Relaxed point defects in Al3MgBBeO8 (Pmn21)

Each is one defect in a periodic cell, named by the atoms that it adds and removes. Nearby atoms may have rearranged, and its site needn't be the most stable one. Unless it was free, the lattice is the bulk crystal's, which may come from another functional.

One interstitial Na atom (Al24B8Be8Mg8NaO64, charge +1), loosely relaxed in r2SCAN:
113
Lattice="5.5596 0 8.763 -5.5596 0 8.763 5.5596 -9.6451 0" pbc="T T T"
O 1.173 -1.038 1.168
B 0.002 -1.638 1.823
Al 4.188 -7.174 2.145
Be 2.779 -3.334 2.489
O 5.557 -6.33 3.124
O 2.78 -6.588 3.323
O 1.48 -4.031 3.251
O 4.079 -4.031 3.252
O 2.78 -1.871 3.314
O -0.006 -1.702 3.27
O 3.963 -8.611 3.365
B 2.78 -7.995 4.016
Mg 5.561 -9.405 4.343
Al 1.401 -2.487 4.337
Al 4.158 -2.486 4.337
Al 2.78 -5.029 4.423
Be 5.547 -6.333 4.667
O 2.78 -3.346 5.314
O 1.302 -5.637 5.438
O 4.258 -5.637 5.438
O 2.781 -7.966 5.456
O 5.551 -7.8 5.489
O 0.006 -3.083 5.522
O 1.175 -1.041 5.533
O -1.19 -1.054 5.55
B -0.003 -1.63 6.193
Mg 2.779 -0.245 6.358
Al 1.379 -7.184 6.527
Al 4.182 -7.185 6.528
Al 6.919 -7.173 6.498
Mg -2.78 -0.27 6.534
Al -0.006 -4.647 6.61
Al 5.564 -4.646 6.611
Be 2.778 -3.371 6.853
O -0.001 -6.326 7.505
O 5.562 -6.326 7.505
O 1.48 -4.059 7.628
O 4.079 -4.058 7.629
O -1.477 -4.02 7.64
O 7.036 -4.02 7.64
O 0.013 -1.685 7.65
O 1.599 -8.628 7.723
O 3.961 -8.629 7.723
O 7.158 -8.569 7.72
O 9.522 -8.57 7.72
O 2.78 -6.6 7.702
O 8.34 -6.537 7.67
O -2.78 -1.864 7.698
O 2.78 -1.912 7.661
O 5.546 -1.685 7.652
B 8.34 -7.869 8.339
B 2.78 -8.044 8.375
Mg 0.057 -9.388 8.723
Mg 5.503 -9.388 8.722
Al 1.374 -2.564 8.717
Al 4.184 -2.564 8.719
Al -1.405 -2.472 8.728
Al 2.78 -5.065 8.806
Al 8.34 -4.998 8.815
Na 2.78 -0.278 8.894
Be 0 -6.33 9.052
Be 5.561 -6.33 9.052
O 2.779 -3.365 9.699
O -2.78 -3.328 9.707
O 2.781 -7.99 9.826
O 8.34 -7.902 9.808
O -1.299 -5.629 9.819
O 1.301 -5.648 9.823
O 4.259 -5.648 9.822
O 6.86 -5.628 9.819
O -0.006 -7.798 9.876
O 5.566 -7.799 9.876
O -0.003 -3.084 9.896
O 5.562 -3.084 9.896
O -1.173 -1.038 9.931
O 1.201 -1.064 9.967
O 4.359 -1.064 9.967
B -0.001 -1.637 10.587
Al 1.374 -7.198 10.908
Al 4.188 -7.197 10.909
Al 6.932 -7.173 10.908
Mg -2.78 -0.271 10.92
Al -0.005 -4.647 10.997
Al 5.565 -4.648 10.997
Mg 2.78 -0.302 11.215
Be 2.78 -3.369 11.256
O 5.563 -6.331 11.888
O 1.475 -4.051 12.016
O 4.084 -4.05 12.016
O 0.005 -1.701 12.033
O 1.595 -8.633 12.112
O 3.967 -8.634 12.112
O 7.157 -8.611 12.128
O 2.78 -6.603 12.076
O 2.78 -1.933 12.121
B 2.781 -8.039 12.744
Mg 5.559 -9.405 13.106
Al 1.394 -2.521 13.132
Al 4.165 -2.521 13.133
Al 2.78 -5.046 13.181
Be 5.573 -6.334 13.431
O 2.779 -3.373 14.098
O 2.78 -7.976 14.203
O 1.294 -5.639 14.194
O 4.266 -5.639 14.194
O 5.569 -7.801 14.253
O -0.007 -3.082 14.286
O 1.189 -1.055 14.313
O -1.174 -1.04 14.297
B 0.002 -1.63 14.957
Al 4.202 -7.173 15.261
Be 2.78 -3.335 15.639
Al 1.406 -2.472 17.491

One interstitial Na atom (Al24B8Be8Mg8NaO64, charge -1), loosely relaxed in r2SCAN:
113
Lattice="5.5596 0 8.763 -5.5596 0 8.763 5.5596 -9.6451 0" pbc="T T T"
O 1.198 -1.052 1.195
B 0.002 -1.623 1.827
Al 4.169 -7.167 2.176
Be 2.739 -3.356 2.475
O 5.562 -6.273 3.158
O 3.875 -4.182 3.201
O 2.758 -6.61 3.34
O 1.43 -4.009 3.26
O 2.816 -1.898 3.301
O 0.003 -1.658 3.269
O 3.96 -8.62 3.376
B 2.766 -8.041 4.006
Mg 5.56 -9.408 4.325
Al 1.423 -2.463 4.336
Al 2.752 -5.031 4.42
Be 5.56 -6.377 4.708
O 2.78 -3.346 5.325
O 1.289 -5.638 5.441
O 2.766 -7.982 5.458
O 5.558 -7.816 5.509
O 4.262 -5.647 5.451
O -0.004 -3.049 5.493
O -1.205 -1.034 5.529
O 1.184 -1.025 5.534
B -0.006 -1.605 6.168
Al 1.383 -7.192 6.549
Al 4.177 -7.202 6.53
Al 6.942 -7.199 6.527
Al 0 -4.62 6.493
Mg -2.807 -0.262 6.517
Mg 2.789 -0.257 6.515
Al 5.543 -4.639 6.669
Be 2.779 -3.329 6.874
O -0.007 -6.336 7.506
O 5.558 -6.339 7.523
O -1.461 -3.985 7.602
O 1.444 -3.977 7.61
O -0.005 -1.64 7.615
O 3.958 -8.645 7.705
O 7.158 -8.639 7.71
O 2.815 -6.605 7.668
O 8.306 -6.6 7.668
O 4.045 -4.066 7.685
O 7.051 -4.053 7.669
O -2.814 -1.862 7.673
O 2.807 -1.851 7.679
O 5.553 -1.606 7.731
O 1.58 -8.617 7.763
O 9.536 -8.615 7.767
B 2.792 -8.062 8.39
B 8.327 -8.06 8.392
Mg 5.557 -9.348 8.678
Al 4.16 -2.476 8.739
Al 6.956 -2.477 8.739
Al -1.432 -2.346 8.724
Al 1.43 -2.34 8.738
Mg -0.002 -9.442 8.764
Al 2.818 -5.074 8.82
Al 8.297 -5.073 8.809
Na -0.006 -4.553 9.031
Be 0.005 -6.623 9.063
Be 5.555 -6.339 9.075
O -1.421 -5.871 9.694
O 1.403 -5.902 9.656
O -2.76 -3.335 9.684
O 2.772 -3.32 9.671
O 2.824 -8.034 9.833
O 8.297 -8.029 9.836
O 6.846 -5.644 9.843
O -1.224 -0.889 9.838
O 5.562 -7.791 9.871
O 4.269 -5.65 9.854
O 5.565 -3.083 9.894
O 1.204 -0.879 9.86
O -0.004 -7.912 9.995
O 0.002 -2.836 9.964
O 4.364 -1.052 9.965
B -0.015 -1.423 10.543
Al 1.398 -7.172 10.938
Al 4.19 -7.233 10.92
Al 6.938 -7.222 10.914
Mg -2.768 -0.262 10.941
Mg 2.766 -0.267 10.946
Al 5.577 -4.645 11.008
Be 2.872 -3.406 11.22
O 1.867 -4.429 11.769
Al 0.11 -4.331 11.844
O 5.568 -6.358 11.898
O -0.048 -1.316 11.948
O 4.209 -3.988 12.034
O 3.975 -8.657 12.134
O 1.599 -8.636 12.137
O 7.152 -8.632 12.14
O 2.826 -6.665 12.117
O 2.725 -1.933 12.05
B 2.802 -8.061 12.766
Mg 5.553 -9.393 13.134
Al -1.314 -2.493 13.092
Al 1.304 -2.466 13.101
Al 4.131 -2.471 13.093
Al 2.828 -5.064 13.163
Be 5.566 -6.375 13.433
O 2.749 -3.37 14.064
O 2.795 -7.995 14.224
O 1.299 -5.653 14.205
O 4.277 -5.644 14.199
O 5.563 -7.796 14.278
O 1.163 -1.05 14.336
O -1.19 -1.015 14.329
O -0.088 -3.024 14.59
B -0.033 -1.622 15.031
Al 4.176 -7.2 15.307
Be 2.764 -3.338 15.62

One interstitial Na atom (Al24B8Be8Mg8NaO64, atomic moments summing to 0.5 μB), loosely relaxed in r2SCAN:
113
Lattice="5.5596 0 8.763 -5.5596 0 8.763 5.5596 -9.6451 0" pbc="T T T"
O 1.192 -1.05 1.178
B 0 -1.62 1.818
Al 4.16 -7.191 2.178
Be 2.692 -3.348 2.473
O 5.56 -6.299 3.16
O 3.845 -4.159 3.216
O 2.756 -6.612 3.344
O 1.402 -4 3.266
O 2.796 -1.886 3.296
O 0 -1.655 3.265
O 3.958 -8.624 3.379
B 2.762 -8.048 4.012
Mg 5.56 -9.398 4.342
Al 1.413 -2.453 4.34
Al 2.741 -5.04 4.429
Be 5.561 -6.361 4.715
O 2.777 -3.345 5.324
O 1.283 -5.647 5.44
O 2.766 -7.983 5.464
O 5.561 -7.807 5.516
O 4.256 -5.645 5.454
O 0 -3.045 5.488
O -1.187 -1.022 5.549
O 1.189 -1.022 5.549
B 0.001 -1.594 6.189
Al 0 -4.622 6.445
Al 4.179 -7.198 6.539
Al 6.942 -7.198 6.539
Mg -2.798 -0.257 6.519
Mg 2.799 -0.258 6.519
Al 1.38 -7.203 6.55
Al 5.561 -4.642 6.64
Be 2.789 -3.32 6.867
O 0.001 -6.342 7.527
O 5.56 -6.334 7.524
O -1.471 -3.981 7.588
O 1.474 -3.981 7.587
O 0.001 -1.654 7.641
O 3.96 -8.638 7.728
O 7.16 -8.638 7.727
O 2.798 -6.598 7.691
O 8.323 -6.598 7.691
O 4.075 -4.039 7.652
O 7.046 -4.039 7.652
O -2.807 -1.846 7.687
O 2.809 -1.846 7.687
O 5.561 -1.664 7.674
O 1.583 -8.623 7.763
O 9.537 -8.623 7.762
B 2.787 -8.06 8.393
B 8.334 -8.059 8.393
Mg 0 -9.447 8.741
Mg 5.56 -9.362 8.71
Al 4.167 -2.479 8.727
Al 6.954 -2.478 8.727
Al -1.442 -2.36 8.733
Al 1.444 -2.36 8.732
Al 2.829 -5.062 8.814
Al 8.291 -5.062 8.815
Na 0.002 -4.565 8.881
Be 0.002 -6.606 9.088
Be 5.56 -6.339 9.072
O -2.772 -3.34 9.686
O 2.773 -3.34 9.686
O 2.805 -8.015 9.841
O 8.315 -8.016 9.841
O -1.382 -5.799 9.761
O 1.382 -5.799 9.76
O 4.272 -5.642 9.844
O 6.848 -5.642 9.844
O 5.56 -7.792 9.88
O 5.56 -3.079 9.891
O 4.369 -1.049 9.94
O -1.197 -0.945 9.905
O 1.199 -0.945 9.904
O 0 -7.902 9.978
O 0.001 -2.933 9.978
B 0.002 -1.514 10.572
Al 1.4 -7.192 10.941
Al 4.186 -7.212 10.921
Al 6.935 -7.213 10.921
Mg -2.781 -0.257 10.939
Mg 2.782 -0.257 10.938
Al 5.56 -4.639 11.007
Be 2.868 -3.347 11.236
Al -0.002 -4.465 11.541
O 5.56 -6.349 11.896
O 1.712 -4.155 11.981
O 4.157 -4.001 12.028
O 0.003 -1.515 12.009
O 1.602 -8.624 12.143
O 3.975 -8.636 12.136
O 7.145 -8.637 12.136
O 2.804 -6.611 12.107
O 2.766 -1.884 12.059
B 2.799 -8.047 12.775
Mg 5.56 -9.419 13.124
Al -1.366 -2.513 13.085
Al 1.369 -2.512 13.085
Al 4.147 -2.452 13.103
Al 2.819 -5.039 13.192
Be 5.56 -6.391 13.429
O 2.784 -3.344 14.088
O 2.795 -7.982 14.227
O 1.306 -5.644 14.217
O 4.277 -5.646 14.202
O 5.56 -7.807 14.278
O -1.183 -1.051 14.317
O 1.185 -1.05 14.317
O 0.002 -3.063 14.391
B 0.001 -1.629 14.976
Al 4.182 -7.202 15.313
Be 2.773 -3.32 15.631
